Relaxed structures: Mo4GaTe4S4

In Mo4GaTe4S4, one S atom in 8 was replaced by Cl or Se. All runs used one cell of 26 atoms, in which the atoms and the lattice relaxed.

Mo4GaTe4S4 (I-4m2), spin-polarized, relaxed in PBEsol:
{"group": "I-4m2", "cell": {"a": 7.439, "c": 10.523}, "sites": [["Ga", "2a", 0, 0, 0], ["Mo", "8i", 0, 0.1891, 0.4054], ["S", "8i", 0, 0.2501, 0.625], ["Te", "8i", 0, 0.2762, 0.1382]]}

Cl substituting for S in Mo4GaTe4S4 (I-4m2), 1 in 8, spin-polarized, relaxed in PBEsol:
26
Lattice="5.2405 0.0357 5.2405 5.2763 0 -5.2763 0.0357 10.5161 0.0357" pbc="T T T"
Mo 4.315 4.256 -4.248
S 3.995 6.565 -3.921
Te 3.837 3.805 -1.439
Te 6.747 6.733 -1.448
S 6.603 1.339 -1.344
S 1.355 6.565 -1.281
S 3.965 9.181 -1.311
Mo 4.288 0.98 -0.988
Mo 1.028 4.256 -0.961
Mo 6.27 9.551 -1.03
Ga 5.265 5.307 -0.011
Mo 6.24 1.064 0.964
Mo 1.024 6.237 1.024
Mo 4.247 9.551 0.993
S 3.932 1.339 1.327
S 6.559 9.27 1.283
Te 9.06 1.484 1.427
Cl 1.37 3.905 1.37
Te 1.449 9.052 1.449
Te 6.731 3.87 1.454
Te 3.828 6.733 1.47
Te 6.704 1.484 3.784
Te 3.809 9.091 3.809
S 3.959 3.962 3.959
Mo 4.289 6.269 4.289
Ga 5.207 0.048 5.207

Cl substituting for S in Mo4GaTe4S4 (I-4m2), 1 in 8, spin-polarized, relaxed in HSE06:
26
Lattice="5.2763 0.0337 5.2763 5.3093 0 -5.3093 0.0337 10.5856 0.0337" pbc="T T T"
Mo 4.35 4.298 -4.289
S 4.032 6.595 -3.962
Te 6.781 6.77 -1.456
Te 3.865 3.837 -1.444
S 6.636 1.329 -1.335
S 1.347 6.595 -1.278
S 4.006 9.254 -1.303
Mo 4.329 0.975 -0.98
Mo 1.02 4.298 -0.959
Mo 6.302 9.619 -1.033
Ga 5.299 5.339 -0.01
Mo 6.273 1.067 0.964
Mo 1.017 6.27 1.017
Mo 4.276 9.619 0.993
S 3.974 1.329 1.327
S 6.581 9.348 1.272
Te 9.127 1.49 1.434
Cl 1.376 3.934 1.376
Te 1.449 9.116 1.449
Te 6.768 3.903 1.459
Te 3.853 6.77 1.472
Te 6.743 1.49 3.817
Te 3.837 9.154 3.837
S 3.999 4 3.999
Mo 4.326 6.298 4.326
Ga 5.243 0.046 5.243

Se substituting for S in Mo4GaTe4S4 (I-4m2), 1 in 8, spin-polarized, relaxed in PBEsol:
26
Lattice="5.2631 -0.0017 5.2631 5.2633 0 -5.2633 -0.0017 10.5298 -0.0017" pbc="T T T"
Mo 4.271 4.265 -4.261
Te 3.805 3.81 -1.458
Te 6.711 6.729 -1.458
S 6.575 1.317 -1.32
S 3.94 9.216 -1.324
Mo 4.264 0.997 -0.999
Mo 1.002 4.265 -0.993
Mo 6.249 9.539 -1.005
Ga 5.258 5.272 -0.005
Mo 6.252 1 0.989
Mo 0.998 6.258 0.998
Mo 4.259 9.539 0.986
S 3.943 1.317 1.311
S 9.212 6.577 1.304
S 6.569 9.219 1.306
Te 9.064 1.455 1.449
Se 1.418 3.848 1.418
Te 6.712 3.818 1.448
Te 3.805 6.729 1.447
Te 1.443 9.078 1.443
Te 6.713 1.455 3.8
Te 3.8 9.082 3.8
S 6.567 6.577 3.948
S 3.952 3.962 3.952
Mo 4.26 6.269 4.26
Ga 5.256 0.003 5.256

Se substituting for S in Mo4GaTe4S4 (I-4m2), 1 in 8, spin-polarized, relaxed in HSE06:
26
Lattice="5.2698 0.0057 5.2698 5.3354 0 -5.3354 0.0058 10.5999 0.0058" pbc="T T T"
Mo 4.343 4.308 -4.275
Te 3.869 1.458 -3.854
Te 1.481 1.458 -1.467
Te 3.875 3.825 -1.46
Te 6.762 6.766 -1.516
S 6.651 1.308 -1.344
S 3.987 9.255 -1.349
Mo 6.285 9.613 -1.081
Mo 4.343 0.961 -0.993
Mo 1.061 4.308 -0.993
Ga 5.312 5.335 -0.023
Mo 4.255 9.613 0.949
Mo 6.286 1.037 0.951
Mo 0.96 6.268 0.96
S 9.257 6.613 1.249
S 6.559 9.331 1.224
S 3.991 1.308 1.316
Se 1.406 3.865 1.406
Te 6.768 3.87 1.432
Te 3.819 6.766 1.426
Te 1.421 9.129 1.421
Te 3.799 9.164 3.799
S 6.585 6.613 3.922
S 4.024 4.03 4.024
Mo 4.288 6.333 4.288
Ga 5.245 0.037 5.245
